Relaxed structures: In0.0625Ga0.9375Sb/In0.3125Al0.6875Sb on In0.375Al0.625Sb(001)

Each layer is strained to the substrate's lattice, and an alloy is one quasirandom cell.

Bulk In0.0625Ga0.9375Sb, strained in its (001) plane (In0.0625Ga0.9375Sb), relaxed in r2SCAN+rVV10:
{"group": "Pmm2", "cell": {"a": 8.91, "b": 8.91, "c": 11.973}, "sites": [["Ga", "1a", 0, 0, 0.5625], ["Ga", "1b", 0, 0.5, 0.0621], ["Ga", "1b", 0, 0.5, 0.562], ["Ga", "1c", 0.5, 0, 0.0629], ["Ga", "1c", 0.5, 0, 0.563], ["Ga", "1d", 0.5, 0.5, 0.0625], ["Ga", "1d", 0.5, 0.5, 0.5625], ["Ga", "4i", 0.252, 0.252, 0.3145], ["Ga", "4i", 0.252, 0.2519, 0.8105], ["In", "1a", 0, 0, 0.0625], ["Sb", "2e", 0.2499, 0, 0.6876], ["Sb", "2e", 0.2598, 0, 0.1939], ["Sb", "2f", 0.25, 0.5, 0.1874], ["Sb", "2f", 0.2515, 0.5, 0.6854], ["Sb", "2g", 0, 0.2499, 0.4373], ["Sb", "2g", 0, 0.2598, 0.9311], ["Sb", "2h", 0.5, 0.25, 0.9376], ["Sb", "2h", 0.5, 0.2515, 0.4396]]}

A superlattice of the two layers (15 Al, 22 Ga, 11 In and 48 Sb atoms), relaxed in r2SCAN:
96
Lattice="8.9095 0 0 0 8.9095 0 0 0 36.7038" pbc="T T T"
In 0.016 8.894 0.711
Ga 0.022 4.473 0.773
Ga 4.433 4.47 0.792
Ga 4.43 8.893 0.784
Sb 6.686 4.456 2.244
Sb 6.608 -0.001 2.296
Sb 2.224 4.472 2.292
Sb 2.294 8.896 2.342
Ga 2.238 2.24 3.772
Ga 6.67 2.24 3.752
Ga 2.239 6.671 3.801
Ga 6.67 6.67 3.756
Sb 8.904 2.224 5.235
Sb 8.899 6.684 5.245
Sb 4.459 2.236 5.253
Sb 4.465 6.673 5.265
Ga 4.459 0.002 6.734
Ga 8.904 0.001 6.729
Ga 4.459 4.452 6.727
Ga 8.904 4.452 6.722
Sb 6.683 0 8.221
Sb 2.237 4.454 8.192
Sb 6.671 4.453 8.199
Sb 2.225 8.909 8.214
Ga 2.241 2.239 9.684
Ga 6.668 2.239 9.685
Ga 2.241 6.668 9.686
Ga 6.668 6.668 9.688
Sb 8.907 2.299 11.13
Sb 8.908 6.606 11.137
Sb 4.457 2.223 11.187
Sb 4.456 6.684 11.194
Ga 4.46 0.003 12.685
In 8.905 0.001 12.735
Ga 4.459 4.449 12.668
Ga 8.904 4.448 12.675
Sb 2.233 4.446 14.145
Sb 6.676 4.452 14.166
Sb 2.341 0.009 14.268
Sb 6.568 0.001 14.289
Ga 2.267 2.266 15.698
Ga 6.642 2.264 15.712
Ga 2.265 6.646 15.658
Ga 6.641 6.645 15.707
Sb 0.007 2.232 17.117
Sb 0.021 6.677 17.087
Sb 4.447 2.336 17.244
Sb 4.428 6.574 17.214
In 0.029 4.468 18.796
Al 4.426 4.469 18.847
In 0.033 8.896 18.783
In 4.425 8.898 18.79
Sb 6.612 4.535 20.363
Sb 6.686 8.831 20.419
Sb 2.227 0.003 20.527
Sb 2.297 4.455 20.47
Al 6.675 6.67 21.947
Al 2.237 2.24 21.997
In 6.675 2.242 21.978
Al 2.236 6.672 21.99
Sb 4.476 6.682 23.479
Sb 8.89 6.672 23.465
Sb 0.079 2.234 23.572
Sb 4.377 2.228 23.586
Al 4.463 4.484 25.019
Al 8.902 4.483 25.017
Al 4.463 8.88 25.019
Al 8.902 8.879 25.017
Sb 6.675 0 26.548
Sb 2.228 4.55 26.476
Sb 6.683 4.455 26.536
Sb 2.235 8.816 26.488
In 2.24 2.235 28.064
Al 6.67 2.236 28.062
Al 2.24 6.675 28.058
Al 6.673 6.675 28.054
Sb 0.009 6.684 29.512
Sb 8.822 2.223 29.619
Sb 4.448 6.614 29.566
Sb 4.543 2.297 29.671
In 0.006 4.489 31.248
Al 4.456 4.49 31.185
In 4.455 8.876 31.241
In 0.006 8.872 31.256
Sb 2.345 4.459 32.825
Sb 6.571 4.564 32.785
Sb 6.68 8.805 32.921
Sb 2.236 0.002 32.958
Al 2.271 2.271 34.389
In 6.643 2.272 34.396
Al 2.266 6.644 34.389
Al 6.643 6.639 34.439
Sb 0.012 6.563 35.843
Sb 0.089 2.346 35.906
Sb 4.369 2.231 36.037
Sb 4.439 6.676 35.975
